Relaxed point defects in SiSe2 (C2/c)

Each is one defect in a periodic cell, named by the atoms that it adds and removes. Nearby atoms may have rearranged, and its site needn't be the most stable one. Unless it was free, the lattice is the bulk crystal's, which may come from another functional.

One interstitial Se atom (Se33Si16, charge -1, atomic moments summing to 0.6 μB), loosely relaxed in r2SCAN+rVV10:
49
Lattice="10.1574 0 -0.0024 0 10.1585 0 -2.5353 0 12.5501" pbc="T T T"
Se 4.525 1.627 0.366
Se 9.484 6.831 0.387
Se 6.917 4.371 0.482
Se 1.373 9.827 0.547
Se 4.157 8.115 0.815
Si 3.251 0.347 1.812
Si 5.591 3.047 1.829
Si 0.438 8.201 1.841
Si 8.195 5.668 1.899
Se 4.298 4.535 2.945
Se 1.951 6.96 3.013
Se 1.843 1.805 3.052
Se 7.031 1.839 3.119
Se 9.5 4.247 3.103
Se 9.333 9.591 3.105
Se 6.749 6.921 3.152
Se 4.272 9.378 3.58
Si 3.151 3.128 4.315
Si 0.546 5.731 4.331
Si 8.149 8.19 4.412
Si 5.639 0.725 4.525
Se 1.882 4.466 5.716
Se -0.682 6.967 5.846
Se 4.481 2.134 5.921
Se 6.955 9.535 5.869
Se 8.199 3.22 6.549
Se 0.635 0.56 6.702
Se 5.595 5.762 6.747
Se 3.027 8.185 6.796
Si -0.644 1.978 7.99
Si 7.058 4.553 8.059
Si 4.372 7.022 8.267
Si 1.943 9.586 8.253
Se 8.188 0.647 9.249
Se 3.407 0.911 9.212
Se 0.864 3.141 9.193
Se -1.697 5.931 9.208
Se 6.017 8.288 9.208
Se 5.651 3.507 9.494
Se 3.06 5.823 9.665
Se 0.615 8.743 9.888
Si 4.718 9.703 10.446
Si -0.526 4.426 10.458
Si 7.107 2.135 10.57
Si 1.953 7.336 11.136
Se 5.85 0.841 11.93
Se -1.707 3.237 12.005
Se 0.608 5.601 11.986
Se 3.937 8.332 12.058
